Relaxed surfaces of GaKW6Te6 (P-6)

Miller indices refer to the conventional cell with roughly a = 9.5 Å, c = 4.6 Å. A slab's termination, or an adsorbate's site, needn't be the most stable one. Unless it was free, the lattice is the bulk crystal's, which may come from another functional.

A (10-10) slab (2 Ga, 2 K, 12 Te and 12 W atoms), relaxed in r2SCAN with the first 10 atoms held:
28
Lattice="4.5593 0 0 0 9.6691 0 0 0 30.1371" pbc="T T F"
W 0 5.804 12.084
W 2.28 4.296 12.334
Te 2.28 6.972 13.443
Ga 0 0 13.693
Te 0 3.624 13.983
Te 2.28 1.133 16.154
K 2.28 4.835 16.484
Te 0 7.605 16.686
W 0 0.539 17.844
W 2.28 8.698 18.093
Te 2.28 6.029 7.811
K 2.28 0.004 8.313
Te 0 2.77 8.31
W 0 5.395 9.469
W 2.28 3.879 9.715
Te 0 8.13 10.451
W 2.28 6.356 10.654
W 0 3.327 11.14
Te 2.28 1.574 11.496
Te 0 3.295 18.722
W 2.28 1.516 19.03
W 0 8.172 19.534
Te 2.28 6.419 19.847
W 0 0.976 20.461
W 2.28 9.137 20.716
Ga 0 4.513 21.407
Te 2.28 2.138 21.845
Te 0 8.533 22.354

A (11-20) slab (3 Ga, 3 K, 18 Te and 18 W atoms), relaxed in r2SCAN with the first 24 atoms held:
42
Lattice="4.5593 0 0 0 16.7473 0 0 0 31.7728" pbc="T T F"
W 2.28 15.565 12.025
Te 0 3.082 12.264
W 0 0.249 12.562
Te 0 7.881 12.615
Te 0 14.158 13.118
Te 2.28 10.915 13.751
Te 2.28 0.58 14.324
W 2.28 8.124 14.379
Te 2.28 5.252 14.756
W 0 9.556 14.919
W 0 6.943 15.35
Ga 0 2.791 15.888
K 2.28 13.956 15.888
W 2.28 9.806 16.427
W 2.28 7.191 16.859
Te 0 11.455 17.099
W 0 8.623 17.397
Te 0 16.254 17.449
Te 0 5.785 17.952
Te 2.28 2.542 18.586
Te 2.28 8.954 19.158
W 2.28 16.498 19.213
Te 2.28 13.626 19.59
W 0 1.182 19.753
Te 0 16.223 7.82
Te 2.28 2.566 8.965
W 2.28 16.513 9.54
Te 2.28 13.629 9.858
W 0 1.194 10.082
W 0 15.33 10.499
K 2.28 5.475 11.184
Ga 0 11.876 11.318
W 2.28 1.44 11.593
W 0 15.328 20.207
K 2.28 5.517 20.57
Ga 0 11.985 20.819
W 2.28 1.441 21.264
W 2.28 15.574 21.718
Te 0 3.102 21.904
W 0 0.264 22.244
Te 0 14.184 22.851
Te 2.28 0.551 23.963

A (10-11) slab (3 Ga, 3 K, 18 Te and 18 W atoms), relaxed in r2SCAN with the first 18 atoms held:
42
Lattice="9.6691 0 0 4.8345 9.5344 0 0 0 28.0239" pbc="T T F"
W 10.208 2.013 11.705
Te 11.733 6.634 11.784
Te 7.532 1.038 12.235
W 9.13 5.617 12.338
Te 6.395 4.793 12.786
W 11.178 4.142 13.141
Te 8.536 8.192 13.532
W 8.699 3.322 13.587
K 4.835 7.902 13.69
Ga 4.835 1.909 14.357
Te 1.21 1.654 14.496
W 10.64 6.489 14.459
W 8.159 5.67 14.905
Te 3.27 4.941 15.302
W 10.208 4.193 15.709
Te 11.733 8.814 15.788
Te 7.532 3.218 16.24
W 9.13 7.797 16.342
Te 11.691 4.295 7.711
W 9.171 3.382 8.422
Te 6.526 2.582 8.629
W 1.403 2.023 9.152
K 4.835 5.553 9.481
W 8.764 1.262 9.569
Te 8.547 6.008 9.562
W 10.671 4.337 10.444
Te 5.951 9.013 10.353
Ga 8.988 8.989 10.572
W 8.124 3.506 10.896
Te 3.255 2.766 11.316
Te 6.4 7.017 16.738
W 11.211 6.31 17.148
W 8.675 5.476 17.597
Te 3.743 0.792 17.697
K 9.674 0.59 17.811
Te 10.836 3.846 18.481
Ga 5.097 4.943 18.501
W 10.564 8.558 18.465
W 8.274 7.798 18.884
Te 12.819 7.229 19.463
W 10.162 6.421 19.621
Te 7.582 5.511 20.293

A (12-30) slab (4 Ga, 4 K, 24 Te and 24 W atoms), relaxed in r2SCAN with the first 32 atoms held:
56
Lattice="4.5593 0 0 0 25.5819 0 0 0 31.2778" pbc="T T F"
W 2.28 0.849 12.079
W 0 2.357 12.336
W 2.28 10.433 12.631
W 0 11.941 12.891
K 2.28 16.446 13.012
Te 0 25.257 13.418
Te 2.28 7.684 13.545
W 0 9.457 13.808
Te 2.28 3.015 14.003
Te 0 18.997 14.11
W 2.28 12.472 14.325
Te 0 14.219 14.673
Te 2.28 22.192 14.653
Ga 0 5.482 15.122
W 2.28 9.986 15.244
W 0 11.493 15.501
W 2.28 19.57 15.796
W 0 21.077 16.056
K 2.28 0 16.177
Te 0 8.811 16.583
Te 2.28 16.821 16.709
W 0 18.593 16.973
Te 2.28 12.151 17.168
Te 0 2.552 17.275
W 2.28 21.608 17.49
Te 2.28 5.747 17.818
Te 0 23.355 17.838
Ga 0 14.618 18.287
W 2.28 19.122 18.409
W 0 20.63 18.666
W 2.28 3.124 18.961
W 0 4.632 19.221
Te 0 0.734 7.823
Te 2.28 3.982 8.383
W 2.28 1.331 9.464
W 0 2.837 9.735
K 2.28 7.19 10.001
Te 2.28 24.138 10.315
W 0 0.341 10.62
Te 0 9.839 10.951
W 2.28 3.354 11.173
Te 2.28 13.081 11.528
Te 0 5.1 11.592
Ga 0 22.637 12.159
K 2.28 8.949 19.243
Te 0 17.927 19.734
Te 2.28 0.351 19.766
W 0 2.14 20.13
Te 2.28 21.24 20.315
W 2.28 5.143 20.673
Te 0 6.894 21.013
Ga 0 24.441 21.223
W 2.28 2.639 21.571
W 0 4.147 21.839
Te 0 1.455 22.907
Te 2.28 4.728 23.482

A (12-30) slab (6 Ga, 6 K, 36 Te and 36 W atoms), relaxed in r2SCAN with the first 32 atoms held:
84
Lattice="4.5593 0 0 0 25.5819 0 0 0 37.6077" pbc="T T F"
W 2.28 9.986 15.244
W 0 11.493 15.501
W 2.28 19.57 15.796
W 0 21.077 16.056
K 2.28 0 16.177
Te 0 8.811 16.583
Te 2.28 16.821 16.709
W 0 18.593 16.973
Te 2.28 12.151 17.168
Te 0 2.552 17.275
W 2.28 21.608 17.49
Te 2.28 5.747 17.818
Te 0 23.355 17.838
Ga 0 14.618 18.287
W 2.28 19.122 18.409
W 0 20.63 18.666
W 2.28 3.124 18.961
W 0 4.632 19.221
K 2.28 9.136 19.342
Te 0 17.948 19.748
Te 2.28 0.375 19.874
W 0 2.148 20.138
Te 2.28 21.288 20.333
Te 0 11.688 20.44
W 2.28 5.163 20.655
Te 0 6.91 21.003
Te 2.28 14.883 20.983
Ga 0 23.755 21.452
W 2.28 2.677 21.573
W 0 4.184 21.831
W 2.28 12.261 22.126
W 0 13.768 22.386
Te 0 0.796 7.792
Te 2.28 4.047 8.374
W 2.28 1.387 9.43
W 0 2.889 9.711
K 2.28 7.297 10.019
Te 2.28 24.186 10.274
W 0 0.391 10.588
Te 0 9.875 10.939
W 2.28 3.402 11.157
Te 2.28 13.109 11.537
Te 0 5.147 11.58
W 2.28 0.894 12.032
Ga 0 22.728 12.11
W 0 2.403 12.31
W 2.28 10.455 12.632
W 0 11.967 12.897
K 2.28 16.362 13.178
Te 0 25.32 13.431
Te 2.28 7.697 13.555
W 0 9.466 13.798
Te 2.28 3.018 14.008
Te 0 18.98 14.103
W 2.28 12.486 14.333
Te 0 14.229 14.722
Te 2.28 22.195 14.665
Ga 0 5.44 14.853
K 2.28 18.273 22.493
Te 0 1.481 22.901
Te 2.28 9.489 22.939
W 0 11.28 23.298
Te 2.28 4.811 23.511
Te 0 20.884 23.589
W 2.28 14.287 23.833
Te 2.28 24.059 24.124
Te 0 16.025 24.169
Ga 0 8.055 24.415
W 2.28 11.788 24.738
W 0 13.298 25.001
W 2.28 21.466 25.28
K 2.28 1.755 25.527
W 0 22.975 25.548
Te 0 10.613 26.087
Te 2.28 18.688 26.09
W 0 20.483 26.453
Te 2.28 13.9 26.65
W 2.28 23.487 26.992
Te 0 25.237 27.324
Ga 0 17.277 27.627
W 2.28 20.988 27.895
W 0 22.498 28.16
Te 0 19.814 29.247
Te 2.28 23.08 29.802

A (30-31) slab (5 Ga, 5 K, 30 Te and 30 W atoms), relaxed in r2SCAN with the first 41 atoms held:
70
Lattice="9.6691 0 0 4.8345 16.0375 0 0 0 30.6481" pbc="T T F"
Te 6.395 15.811 11.948
Ga 4.835 10.208 12.368
W 10.208 12.862 12.4
Te 6.898 4.757 12.541
W 5.805 2.078 12.55
Te 10.879 10.056 12.616
W 11.178 15.424 12.581
W 3.325 1.591 13.346
Te 3.702 6.979 13.277
Te 7.532 12.283 13.346
W 8.699 14.937 13.377
W 4.296 4.152 13.529
K 9.669 6.806 13.559
Te 8.104 1.158 14.053
Te 1.561 3.662 14.329
Ga 4.835 14.096 14.749
W 5.373 0.713 14.78
W 5.805 5.967 14.931
Te 6.898 8.645 14.922
W 6.343 3.275 14.961
Te 10.879 13.945 14.997
Te 2.697 0.133 15.726
W 3.325 5.479 15.727
Te 3.702 10.867 15.657
W 3.865 2.788 15.757
W 4.296 8.04 15.909
K 9.669 10.695 15.939
Te 8.104 5.046 16.434
Te 11.23 7.551 16.709
Ga 9.669 1.947 17.13
W 5.373 4.601 17.161
W 6.343 7.163 17.342
W 5.805 9.855 17.311
Te 6.898 12.533 17.302
Te 6.045 1.796 17.377
Te 13.371 14.756 18.038
Te 2.697 4.022 18.107
W 3.865 6.676 18.138
W 3.325 9.368 18.107
W 4.296 11.929 18.29
K 9.669 14.583 18.32
Te 11.679 12.79 7.814
Te 8.502 15.197 8.574
K 4.836 14.614 8.807
W 9.177 12.353 8.913
Te 6.536 11.691 9.529
W 10.666 14.209 10.138
Te 6.921 0.853 10.17
W 11.101 11.575 10.235
Te 3.672 3.067 10.927
W 8.812 11.092 10.993
W 8.118 13.701 10.959
W 4.288 0.24 11.137
K 9.682 2.801 11.274
Te 12.933 13.319 11.714
Te 8.117 8.962 18.785
Te 11.227 11.447 19.01
Ga 8.936 6.118 19.229
W 5.372 8.51 19.559
W 6.369 11.081 19.739
W 5.715 13.678 19.707
Te 5.999 5.671 19.778
W 13.089 13.235 20.444
Te 2.737 7.907 20.485
W 3.83 10.572 20.542
Te 7.962 13.028 21.252
Ga 10.037 10.556 21.611
W 5.306 12.413 21.789
Te 5.971 9.593 22.107
Te 12.402 11.999 22.833

A (12-31) slab (4 Ga, 4 K, 24 Te and 24 W atoms), relaxed in r2SCAN with the first 30 atoms held:
56
Lattice="10.6901 0 0 -0.4837 13.2818 0 0 0 29.7718" pbc="T T F"
Te 8.21 3.466 12.126
Te 6.928 7.259 12.411
W 7.293 10.122 12.611
W 9.143 12.148 12.732
Te 1.383 3.672 12.98
W 10.112 1.547 13.065
Te 5.301 0.917 13.442
K 4.861 4.483 13.378
Ga 1.461 9.444 13.811
Te 1.018 12.956 13.815
W 6.901 12.38 14.123
Te 4.873 10.309 14.192
W 7.869 1.78 14.457
W 9.719 3.804 14.579
Te 10.154 6.667 14.726
Te 8.873 10.46 15.011
W 9.721 0.041 15.211
W 0.881 2.067 15.332
Te 3.328 6.873 15.58
W 1.367 4.748 15.665
Te 7.245 4.118 16.042
K 6.806 7.684 15.978
Te 3.446 2.876 16.415
Ga 3.405 12.645 16.411
W 9.329 2.299 16.723
Te 7.301 0.228 16.792
W 9.813 4.981 17.057
W 0.974 7.005 17.178
Te 1.409 9.868 17.326
Te 0.611 0.38 17.611
Te 7.608 10.392 7.824
W 5.413 10.61 9.488
Te 6.249 0.237 9.586
W 7.155 9.022 10.159
Te 10.132 0.444 10.398
W 7.703 11.614 10.426
K 2.889 0.905 10.747
Te 2.92 10.772 10.737
Te 9.775 9.795 11.213
W 5.072 9.195 11.463
Ga 9.669 6.486 11.718
W 5.398 11.847 11.864
W 7.762 0.582 11.966
W 0.986 3.258 17.828
W 2.865 5.274 17.926
W 3.2 7.926 18.296
K 8.874 10.96 18.513
Te 9.208 7.321 18.6
Ga 5.45 3.437 18.764
Te 5.353 6.349 19.128
Te 9.286 3.409 19.369
W 0.57 5.513 19.365
W 1.13 8.124 19.6
Te 2.519 3.609 20.202
W 2.845 6.528 20.311
Te 0.654 6.777 21.956
